Relaxed structures from a DFT study of interstitial O in SiC (P63mc)

They can include metastable forms and reference structures, such as a clean host or a free molecule. Learned potentials proposed many of the starting structures, and made any amorphous part.

A periodic cell (C200OSi200, charge -2), relaxed in HSE06:
401
Lattice="15.3642 0 0 -7.6821 13.3058 0 0 0 20.1129" pbc="T T T"
Si 0.009 0.014 -0.002
Si 3.063 0.014 -0.002
Si 9.218 0 -0.001
Si 7.685 2.663 -0.001
Si 10.752 2.663 -0.001
Si 1.536 2.758 0.041
Si -3.056 5.324 -0.002
Si 0.084 5.274 0.041
Si 2.989 5.274 0.041
Si 6.128 5.324 -0.002
Si 9.218 5.324 -0.001
Si -4.607 7.982 -0.001
Si -1.529 7.968 -0.002
Si 4.601 7.968 -0.002
Si 7.679 7.982 -0.001
Si -6.146 10.648 -0.001
Si -3.074 10.644 -0.001
Si -0.003 10.646 -0.001
Si 3.076 10.646 -0.001
Si 6.146 10.644 -0.001
Si -1.537 13.302 -0.001
Si 4.609 13.302 -0.001
O 1.536 4.436 0.659
C 9.218 0 1.887
C -1.537 2.661 1.888
C 4.61 2.661 1.888
C 7.685 2.659 1.888
C 10.752 2.659 1.888
C 6.167 5.321 1.889
C 9.218 5.322 1.886
C 12.27 5.321 1.889
C -4.611 7.984 1.887
C -1.546 8.003 1.889
C 1.536 7.985 1.888
C 4.618 8.003 1.889
C 7.683 7.984 1.887
C -6.146 10.643 1.887
C -3.073 10.645 1.886
C 0 10.648 1.888
C 3.073 10.648 1.888
C 6.145 10.645 1.886
C -4.597 13.288 1.889
C -1.534 13.304 1.888
C 4.606 13.304 1.888
C 7.67 13.288 1.889
C 1.536 2.543 1.978
C -0.102 5.381 1.978
C 3.175 5.381 1.978
Si 1.536 4.435 2.425
Si -0.003 1.751 2.534
Si 3.076 1.751 2.534
Si 6.14 1.777 2.511
Si 9.218 1.774 2.513
Si 12.296 1.777 2.511
Si -1.558 4.445 2.534
Si 4.631 4.445 2.534
Si 7.687 4.437 2.511
Si 10.75 4.437 2.511
Si -3.071 7.095 2.511
Si -0.019 7.111 2.534
Si 3.092 7.111 2.534
Si 6.143 7.095 2.511
Si 9.218 7.096 2.511
Si -4.609 9.758 2.511
Si -1.54 9.761 2.511
Si 1.536 9.752 2.511
Si 4.613 9.761 2.511
Si 7.682 9.758 2.511
Si -6.146 12.422 2.511
Si -3.072 12.414 2.511
Si 0 12.419 2.513
Si 3.072 12.419 2.513
Si 6.144 12.414 2.511
C -0.014 1.767 4.429
C 3.087 1.767 4.429
C 6.15 1.772 4.409
C 9.218 1.773 4.408
C 12.287 1.772 4.409
C -1.55 4.427 4.429
C 1.536 4.435 4.401
C 4.622 4.427 4.429
C 7.685 4.435 4.409
C 10.752 4.435 4.409
C -3.072 7.096 4.41
C 0.001 7.112 4.429
C 3.072 7.112 4.429
C 6.144 7.096 4.41
C 9.218 7.097 4.407
C -4.609 9.758 4.407
C -1.538 9.76 4.409
C 1.536 9.763 4.409
C 4.61 9.76 4.409
C 7.682 9.758 4.407
C -6.146 12.42 4.41
C -3.071 12.417 4.409
C 0.001 12.419 4.408
C 3.072 12.419 4.408
C 6.144 12.417 4.409
Si 3.075 0.001 5.031
Si 6.146 0 5.025
Si 9.218 0 5.026
Si 12.291 0 5.025
Si 15.362 0.001 5.031
Si 1.536 2.672 5.012
Si 4.614 2.659 5.037
Si 7.682 2.661 5.025
Si 10.755 2.661 5.025
Si 13.823 2.659 5.037
Si 0.009 5.317 5.012
Si 3.063 5.317 5.012
Si 6.146 5.32 5.031
Si 9.218 5.322 5.026
Si 12.291 5.32 5.031
Si -4.608 7.983 5.025
Si -1.535 7.985 5.031
Si 1.536 7.989 5.037
Si 4.607 7.985 5.031
Si 7.68 7.983 5.025
Si -6.146 10.647 5.025
Si -3.072 10.645 5.026
Si 0 10.645 5.025
Si 3.073 10.645 5.025
Si 6.145 10.645 5.026
C 6.145 -0.001 6.915
C 9.218 0 6.915
C 12.291 -0.001 6.915
C 1.536 2.659 6.914
C 4.612 2.659 6.925
C 7.682 2.662 6.915
C 10.754 2.662 6.915
C 13.824 2.659 6.925
C -0.002 5.324 6.914
C 3.075 5.324 6.914
C 6.149 5.324 6.92
C 9.218 5.324 6.916
C 12.287 5.324 6.92
C -4.61 7.984 6.915
C -1.54 7.986 6.92
C 1.536 7.988 6.925
C 4.612 7.986 6.92
C 7.683 7.984 6.915
C -6.146 10.644 6.915
C -3.074 10.644 6.916
C -0.001 10.645 6.915
C 3.073 10.645 6.915
C 6.147 10.644 6.916
C -4.609 13.302 6.92
C 7.682 13.302 6.92
Si 1.536 0.889 7.541
Si 4.608 0.887 7.544
Si 7.681 0.887 7.541
Si 10.755 0.887 7.541
Si 13.828 0.887 7.544
Si 0.002 3.549 7.538
Si 3.071 3.549 7.538
Si 6.146 3.549 7.544
Si 9.218 3.549 7.541
Si 12.291 3.549 7.544
Si -1.535 6.209 7.541
Si 1.536 6.207 7.538
Si 4.607 6.209 7.541
Si 7.682 6.21 7.544
Si 10.754 6.21 7.544
Si -3.074 8.871 7.544
Si -0.001 8.87 7.544
Si 3.074 8.87 7.544
Si 6.147 8.871 7.544
Si 9.218 8.871 7.542
Si -4.61 11.531 7.544
Si -1.537 11.531 7.541
Si 1.536 11.531 7.541
Si 4.61 11.531 7.541
Si 7.682 11.531 7.544
C 1.536 0.886 9.435
C 4.609 0.885 9.436
C 7.682 0.887 9.434
C 10.755 0.887 9.434
C 13.828 0.885 9.436
C 0 3.548 9.433
C 3.073 3.548 9.433
C 6.147 3.549 9.436
C 9.218 3.55 9.434
C 12.29 3.549 9.436
C -1.538 6.21 9.435
C 1.536 6.21 9.433
C 4.61 6.21 9.435
C 7.683 6.211 9.437
C 10.753 6.211 9.437
C -3.075 8.871 9.437
C -0.002 8.872 9.436
C 3.074 8.872 9.436
C 6.147 8.871 9.437
C 9.218 8.871 9.436
C -4.61 11.53 9.437
C -1.538 11.531 9.434
C 1.536 11.532 9.434
C 4.61 11.531 9.434
C 7.683 11.53 9.437
Si 0.001 -0.001 10.056
Si 3.072 -0.001 10.056
Si 6.145 -0.001 10.054
Si 9.218 0 10.054
Si 12.292 -0.001 10.054
Si -1.536 2.662 10.053
Si 1.536 2.662 10.053
Si 4.608 2.662 10.053
Si 7.682 2.662 10.054
Si 10.754 2.662 10.054
Si -3.073 5.324 10.056
Si 0 5.322 10.053
Si 3.072 5.322 10.053
Si 6.146 5.324 10.056
Si 9.218 5.323 10.057
Si -4.61 7.984 10.058
Si -1.538 7.983 10.056
Si 1.536 7.983 10.053
Si 4.61 7.983 10.056
Si 7.683 7.984 10.058
Si -6.146 10.644 10.058
Si -3.074 10.644 10.057
Si -0.001 10.645 10.054
Si 3.074 10.645 10.054
Si 6.146 10.644 10.057
C 9.218 0 11.939
C 1.536 2.661 11.937
C 4.61 2.661 11.938
C 7.683 2.662 11.938
C 10.753 2.662 11.938
C 13.827 2.661 11.938
C -3.074 5.323 11.94
C -0.001 5.323 11.937
C 3.073 5.323 11.937
C 6.147 5.323 11.94
C 9.218 5.323 11.943
C -4.61 7.984 11.944
C -1.538 7.984 11.94
C 1.536 7.985 11.938
C 4.61 7.984 11.94
C 7.682 7.984 11.944
C -6.146 10.644 11.944
C -3.073 10.645 11.943
C -0.002 10.646 11.938
C 3.074 10.646 11.938
C 6.146 10.645 11.943
C -7.682 13.304 11.94
C -4.61 13.304 11.94
C -1.536 13.304 11.938
C 4.609 13.304 11.938
Si 0 1.774 12.568
Si 3.072 1.774 12.568
Si 6.148 1.773 12.566
Si 9.218 1.774 12.57
Si 12.289 1.773 12.566
Si -1.537 4.436 12.568
Si 1.536 4.435 12.569
Si 4.609 4.436 12.568
Si 7.682 4.436 12.572
Si 10.755 4.436 12.572
Si -3.073 7.096 12.573
Si -0.001 7.097 12.568
Si 3.073 7.097 12.568
Si 6.145 7.096 12.573
Si 9.218 7.096 12.574
Si -4.609 9.758 12.574
Si -1.537 9.757 12.572
Si 1.536 9.76 12.566
Si 4.609 9.757 12.572
Si 7.682 9.758 12.574
Si -6.146 12.419 12.573
Si -3.073 12.419 12.572
Si 0 12.419 12.57
Si 3.073 12.419 12.57
Si 6.146 12.419 12.572
C 6.152 1.77 14.449
C 12.285 1.77 14.449
C 1.536 9.765 14.449
C -0.002 1.773 14.453
C 3.074 1.773 14.453
C 9.218 1.774 14.459
C -1.539 4.435 14.453
C 1.536 4.435 14.453
C 4.611 4.435 14.453
C 7.682 4.435 14.462
C 10.755 4.435 14.462
C -3.073 7.097 14.463
C -0.001 7.099 14.453
C 3.073 7.099 14.453
C 6.145 7.097 14.463
C 9.218 7.096 14.464
C -4.609 9.758 14.464
C -1.537 9.758 14.462
C 4.609 9.758 14.462
C 7.682 9.758 14.464
C -6.146 12.419 14.463
C -3.073 12.419 14.462
C 0 12.419 14.459
C 3.072 12.419 14.459
C 6.145 12.419 14.462
Si 0 0.003 15.089
Si 3.072 0.003 15.089
Si 6.147 0.001 15.084
Si 9.218 0 15.084
Si 12.29 0.001 15.084
Si 1.536 2.661 15.083
Si 4.616 2.657 15.071
Si 7.682 2.66 15.084
Si 10.754 2.66 15.084
Si 13.82 2.657 15.071
Si -3.07 5.321 15.089
Si -0.001 5.323 15.083
Si 3.073 5.323 15.083
Si 6.143 5.321 15.089
Si 9.218 5.321 15.088
Si -4.608 7.983 15.089
Si -1.534 7.982 15.089
Si 1.536 7.992 15.071
Si 4.607 7.982 15.089
Si 7.681 7.983 15.089
Si -6.146 10.646 15.089
Si -3.072 10.645 15.088
Si 0.001 10.646 15.084
Si 3.072 10.646 15.084
Si 6.145 10.645 15.088
C 4.626 2.652 16.936
C 13.811 2.652 16.936
C 1.536 8.003 16.936
C 0 0.002 16.97
C 3.072 0.002 16.97
C 6.148 -0.001 16.966
C 9.218 0 16.968
C 12.288 -0.001 16.966
C 1.536 2.66 16.953
C 7.685 2.66 16.966
C 10.752 2.66 16.966
C -3.071 5.322 16.97
C -0.001 5.323 16.953
C 3.074 5.323 16.953
C 6.144 5.322 16.97
C 9.218 5.322 16.971
C -4.609 7.983 16.971
C -1.535 7.982 16.97
C 4.608 7.982 16.97
C 7.681 7.983 16.971
C -6.146 10.645 16.971
C -3.073 10.645 16.971
C 0 10.648 16.966
C 3.073 10.648 16.966
C 6.145 10.645 16.971
Si 1.536 0.899 17.619
Si 4.611 0.889 17.598
Si 7.682 0.887 17.6
Si 10.755 0.887 17.6
Si 13.826 0.889 17.598
Si -0.018 3.538 17.578
Si 3.091 3.538 17.578
Si 6.144 3.546 17.598
Si 9.218 3.547 17.6
Si 12.292 3.546 17.598
Si -1.527 6.204 17.619
Si 1.536 6.231 17.578
Si 4.599 6.204 17.619
Si 7.678 6.207 17.604
Si 10.759 6.207 17.604
Si -3.069 8.868 17.604
Si 0.003 8.871 17.598
Si 3.07 8.871 17.598
Si 6.142 8.868 17.604
Si 9.218 8.871 17.603
Si -4.609 11.536 17.604
Si -1.536 11.532 17.6
Si 1.536 11.532 17.6
Si 4.608 11.532 17.6
Si 7.682 11.536 17.604
C -0.09 3.496 19.409
C 3.163 3.496 19.409
C 1.536 6.314 19.409
C 1.536 0.901 19.499
C 4.621 0.873 19.489
C 7.684 0.886 19.491
C 10.753 0.886 19.491
C 13.816 0.873 19.489
C 6.164 3.545 19.489
C 9.218 3.548 19.491
C 12.273 3.545 19.489
C -1.524 6.202 19.499
C 4.597 6.202 19.499
C 7.681 6.208 19.493
C 10.756 6.208 19.493
C -3.072 8.871 19.493
C -0.006 8.888 19.489
C 3.079 8.888 19.489
C 6.144 8.871 19.493
C 9.218 8.871 19.492
C -4.609 11.533 19.493
C -1.536 11.532 19.491
C 1.536 11.534 19.491
C 4.608 11.532 19.491
C 7.681 11.533 19.493
Si 4.624 2.653 20.099
Si 13.813 2.653 20.099
Si 1.536 8 20.099

A periodic cell (C200OSi200, charge +1, net moment 1 μB), relaxed in DD-r2SCAN (15.1% exact exchange):
401
Lattice="15.3472 0 0 -7.6736 13.2911 0 0 0 20.0951" pbc="T T T"
Si 3.068 0.001 0.001
Si 6.137 0.001 -0.002
Si -1.534 2.658 0
Si 1.534 2.659 -0.001
Si 4.602 2.659 0.001
Si 7.672 2.659 -0.001
Si 10.744 2.659 -0.001
Si -3.069 5.316 0.002
Si 0 5.316 0
Si 9.209 5.316 0
Si -4.603 7.974 0
Si -1.534 7.974 -0.001
Si -3.07 10.634 -0.001
C 0.002 -0.001 1.882
C 3.07 0 1.885
C 6.138 0 1.882
C 9.21 -0.001 1.879
C 12.282 -0.001 1.878
C -1.533 2.657 1.884
C 1.536 2.658 1.884
C 4.605 2.657 1.885
C 7.674 2.657 1.882
C 10.746 2.657 1.883
C -3.067 5.315 1.886
C 0.002 5.315 1.884
C 3.071 5.315 1.882
C 6.142 5.313 1.881
C 9.212 5.314 1.884
C -4.6 7.973 1.884
C -1.532 7.973 1.883
C 1.537 7.971 1.878
C 4.609 7.967 1.871
C 7.679 7.972 1.879
C -6.134 10.632 1.881
C -3.068 10.633 1.882
C 0.001 10.632 1.879
C 3.076 10.629 1.875
C 6.148 10.633 1.871
Si 0.002 1.771 2.511
Si 3.07 1.772 2.512
Si 6.139 1.772 2.51
Si 9.211 1.773 2.504
Si 12.28 1.77 2.509
Si -1.532 4.429 2.512
Si 1.537 4.429 2.511
Si 4.606 4.429 2.51
Si 7.677 4.428 2.509
Si 10.746 4.428 2.512
Si -3.066 7.087 2.512
Si 0.003 7.087 2.509
Si 3.073 7.087 2.505
Si 6.145 7.084 2.503
Si 9.213 7.086 2.509
Si -4.601 9.745 2.509
Si -1.535 9.744 2.504
Si 1.538 9.743 2.497
Si 4.62 9.738 2.485
Si 7.681 9.744 2.503
Si -6.137 12.404 2.51
Si -3.069 12.405 2.51
Si -0.001 12.405 2.501
Si 3.074 12.404 2.497
Si 6.142 12.403 2.505
C 0.002 1.77 4.402
C 3.071 1.772 4.403
C 6.14 1.771 4.404
C 9.212 1.774 4.394
C 12.281 1.768 4.402
C -1.531 4.428 4.403
C 1.538 4.43 4.402
C 4.608 4.429 4.401
C 7.68 4.426 4.4
C 10.749 4.425 4.405
C -3.062 7.086 4.405
C 0.005 7.088 4.402
C 3.076 7.088 4.398
C 6.152 7.08 4.392
C 9.218 7.083 4.4
C -4.597 9.744 4.4
C -1.535 9.743 4.394
C 1.542 9.744 4.386
C 4.637 9.728 4.361
C 7.688 9.74 4.392
C -6.136 12.403 4.401
C -3.068 12.404 4.404
C -0.001 12.406 4.391
C 3.075 12.4 4.386
C 6.142 12.4 4.398
Si 3.069 0 5.021
Si 6.139 0 5.02
Si 9.21 0.004 4.99
Si -1.532 2.656 5.021
Si 1.536 2.658 5.021
Si 4.604 2.659 5.021
Si 7.676 2.657 5.018
Si 10.747 2.653 5.022
Si -3.064 5.313 5.023
Si 0.004 5.315 5.021
Si 3.073 5.316 5.019
Si 6.146 5.312 5.017
Si 9.214 5.312 5.021
Si -4.598 7.972 5.021
Si -1.528 7.974 5.022
Si 1.54 7.974 5.015
Si 4.621 7.965 5.004
Si 7.684 7.969 5.015
Si -6.131 10.629 5.017
Si -3.067 10.631 5.018
Si -0.003 10.63 4.99
Si 3.112 10.608 4.953
Si 6.156 10.623 5.004
Si -7.671 13.289 5.019
Si 4.607 13.286 5.015
C 3.15 10.587 6.806
C 3.067 0 6.908
C 6.137 0.001 6.916
C 10.743 2.645 6.915
C 1.533 2.659 6.907
C 4.603 2.66 6.908
C 7.677 2.654 6.906
C 13.812 2.655 6.908
C -3.064 5.314 6.911
C 0.003 5.318 6.908
C 3.072 5.318 6.906
C 6.149 5.309 6.901
C 9.215 5.311 6.907
C -4.596 7.972 6.907
C -1.524 7.981 6.915
C 1.541 7.98 6.909
C 4.63 7.957 6.89
C 7.688 7.966 6.901
C -6.128 10.628 6.901
C -3.064 10.632 6.906
C 0.002 10.637 6.883
C 6.167 10.619 6.89
C 1.532 13.287 6.883
C 4.603 13.283 6.909
C 7.673 13.288 6.906
Si 1.615 11.472 7.312
Si 1.53 0.888 7.534
Si 4.595 0.891 7.535
Si 7.67 0.887 7.531
Si 10.733 0.867 7.531
Si 13.812 0.883 7.534
Si -0.001 3.545 7.535
Si 3.066 3.547 7.534
Si 6.139 3.544 7.532
Si 9.21 3.541 7.535
Si 12.278 3.539 7.535
Si -1.53 6.205 7.535
Si 1.537 6.205 7.534
Si 4.616 6.192 7.528
Si 7.682 6.197 7.532
Si 10.748 6.2 7.535
Si 3.103 8.837 7.505
Si 6.158 8.85 7.525
Si -3.066 8.861 7.535
Si 0.011 8.879 7.531
Si 9.217 8.857 7.532
Si -4.604 11.519 7.532
Si -1.537 11.522 7.531
Si 4.641 11.502 7.505
Si 7.689 11.514 7.528
C 1.943 11.283 9.077
C 10.692 0.836 9.441
C 1.519 0.894 9.425
C 4.574 0.903 9.427
C 13.795 0.884 9.425
C 7.614 0.953 9.433
C -0.01 3.55 9.426
C 9.202 3.545 9.429
C 12.269 3.535 9.428
C 3.055 3.554 9.425
C 6.119 3.561 9.424
C -1.531 6.214 9.428
C 1.528 6.218 9.425
C 4.615 6.182 9.419
C 7.679 6.197 9.425
C 10.745 6.201 9.427
C 3.13 8.789 9.404
C 6.162 8.848 9.42
C -3.073 8.866 9.429
C 0.018 8.93 9.441
C 9.216 8.859 9.425
C -4.628 11.527 9.424
C -1.622 11.537 9.433
C 4.697 11.502 9.404
C 7.697 11.52 9.419
O 0.951 11.856 9.859
Si 3.047 0.008 10.049
Si 15.339 0 10.045
Si 1.524 2.664 10.047
Si 4.586 2.674 10.049
Si 13.808 2.656 10.049
Si -3.072 5.318 10.05
Si -0.001 5.322 10.049
Si 3.066 5.323 10.045
Si 6.141 5.319 10.049
Si 4.645 7.932 10.043
Si 1.554 7.988 10.049
Si 7.688 7.966 10.047
Si 3.271 10.516 10.038
Si 6.196 10.619 10.043
Si 9.207 10.63 10.049
Si 4.602 13.267 10.049
Si 6.087 0.03 10.059
Si 7.642 2.712 10.056
Si 10.732 2.662 10.057
Si 9.211 5.319 10.051
Si -1.543 7.983 10.057
Si 10.742 7.971 10.051
Si -3.131 10.634 10.056
Si 9.101 0.215 10.181
Si -0.24 10.618 10.181
C 3.057 0.005 11.932
C 6.121 0.011 11.94
C 15.339 0.001 11.929
C 1.527 2.663 11.931
C 4.594 2.667 11.932
C 7.663 2.675 11.942
C 10.736 2.662 11.939
C 13.806 2.659 11.932
C -3.071 5.318 11.932
C -0.004 5.321 11.932
C 3.064 5.323 11.929
C 6.135 5.323 11.933
C 9.206 5.319 11.935
C -1.542 7.979 11.939
C 1.532 7.982 11.928
C 4.607 7.975 11.928
C 7.675 7.974 11.932
C 10.74 7.975 11.935
C -3.09 10.634 11.942
C 3.056 10.641 11.901
C 6.14 10.631 11.928
C 9.201 10.633 11.933
C 4.596 13.289 11.928
C 9.184 0.045 11.998
C -0.051 10.632 11.998
Si -0.006 1.774 12.561
Si 3.06 1.778 12.563
Si 6.126 1.788 12.571
Si 9.198 1.816 12.609
Si 12.274 1.775 12.563
Si -1.537 4.432 12.563
Si 1.53 4.434 12.561
Si 4.598 4.438 12.563
Si 7.667 4.445 12.571
Si 10.742 4.438 12.566
Si -3.076 7.086 12.566
Si -0.004 7.09 12.563
Si 3.069 7.092 12.56
Si 6.14 7.091 12.565
Si 9.207 7.09 12.565
Si -4.62 9.746 12.571
Si -1.577 9.734 12.609
Si 1.523 9.746 12.557
Si 4.607 9.745 12.561
Si 7.672 9.744 12.565
Si -6.149 12.406 12.563
Si -3.09 12.409 12.571
Si -0.034 12.425 12.605
Si 3.064 12.416 12.557
Si 6.136 12.404 12.56
C -0.005 1.774 14.449
C 1.531 4.434 14.449
C 3.065 7.093 14.447
C 1.528 9.754 14.444
C 4.597 9.751 14.445
C 3.06 12.407 14.444
C 6.133 12.406 14.447
C 3.064 1.775 14.451
C 6.133 1.778 14.457
C 9.202 1.788 14.478
C 12.272 1.774 14.451
C -1.538 4.432 14.45
C 4.6 4.435 14.451
C 7.669 4.438 14.457
C 10.741 4.434 14.454
C -3.074 7.089 14.454
C -0.004 7.093 14.451
C 6.136 7.093 14.452
C 9.205 7.09 14.453
C -4.613 9.747 14.457
C -1.552 9.745 14.478
C 7.669 9.747 14.452
C -6.146 12.406 14.451
C -3.078 12.407 14.457
C -0.013 12.412 14.473
Si 3.06 0.004 15.076
Si 6.125 0.008 15.086
Si 9.203 0.007 15.082
Si 12.273 0.002 15.071
Si 15.342 0.002 15.072
Si 1.529 2.661 15.073
Si 4.596 2.664 15.076
Si 7.664 2.669 15.087
Si 10.743 2.666 15.084
Si 13.809 2.66 15.073
Si -3.072 5.318 15.076
Si -0.003 5.318 15.073
Si 3.065 5.32 15.072
Si 6.134 5.322 15.076
Si 9.206 5.32 15.077
Si -1.542 7.97 15.084
Si 1.531 7.978 15.071
Si 4.6 7.977 15.071
Si 7.671 7.976 15.075
Si 10.738 7.975 15.077
Si -3.084 10.636 15.087
Si -0.009 10.634 15.082
Si 3.063 10.637 15.071
Si 6.135 10.635 15.071
Si 9.201 10.635 15.076
C 3.064 0.003 16.957
C 6.132 0.004 16.963
C 9.206 0.003 16.959
C 12.274 0.001 16.952
C 15.343 0.002 16.954
C 1.531 2.66 16.955
C 4.599 2.661 16.957
C 7.668 2.662 16.964
C 10.743 2.662 16.962
C 13.81 2.66 16.955
C -3.071 5.317 16.958
C -0.003 5.318 16.955
C 3.066 5.319 16.954
C 6.136 5.318 16.957
C 9.207 5.318 16.958
C -4.606 7.975 16.958
C -1.538 7.973 16.962
C 1.532 7.977 16.952
C 4.602 7.977 16.952
C 7.672 7.975 16.956
C -3.076 10.636 16.964
C -0.004 10.634 16.959
C 3.066 10.635 16.952
C 6.136 10.634 16.952
C 9.205 10.634 16.957
Si 1.531 0.889 17.585
Si 4.598 0.89 17.588
Si 7.669 0.889 17.588
Si 10.742 0.888 17.586
Si 13.81 0.888 17.582
Si -0.002 3.546 17.584
Si 3.065 3.547 17.585
Si 6.133 3.547 17.588
Si 9.206 3.547 17.589
Si 12.278 3.546 17.588
Si -1.537 6.202 17.588
Si 1.532 6.204 17.582
Si 4.601 6.204 17.582
Si 7.672 6.203 17.585
Si 10.742 6.203 17.588
Si -3.073 8.861 17.589
Si -0.002 8.861 17.586
Si 3.067 8.862 17.581
Si 6.138 8.862 17.581
Si 9.207 8.862 17.585
Si -4.609 11.522 17.588
Si -1.539 11.521 17.588
Si 1.532 11.52 17.585
Si 4.602 11.52 17.581
Si 7.671 11.521 17.582
C 1.534 0.887 19.474
C 4.602 0.888 19.476
C 7.672 0.886 19.475
C 10.743 0.886 19.473
C 13.813 0.887 19.471
C -0.001 3.545 19.474
C 3.068 3.545 19.474
C 6.137 3.544 19.475
C 9.208 3.544 19.476
C 12.279 3.545 19.476
C -1.535 6.202 19.476
C 1.534 6.202 19.471
C 4.604 6.2 19.469
C 7.674 6.201 19.474
C 10.744 6.202 19.476
C -3.069 8.861 19.476
C 0 8.86 19.473
C 3.07 8.86 19.469
C 6.14 8.86 19.469
C 9.21 8.861 19.474
C -4.605 11.521 19.475
C -1.536 11.52 19.475
C 1.535 11.519 19.472
C 4.605 11.519 19.469
C 7.675 11.52 19.469
Si 0 0 20.092
Si 9.208 0 20.091
Si 12.279 0 20.09
Si 3.069 5.316 20.092
Si 6.139 5.316 20.093
Si 1.535 7.973 20.09
Si 4.605 7.971 20.086
Si 7.675 7.974 20.091
Si -6.138 10.633 20.093
Si 0 10.633 20.091
Si 3.071 10.632 20.087
Si 6.142 10.634 20.086
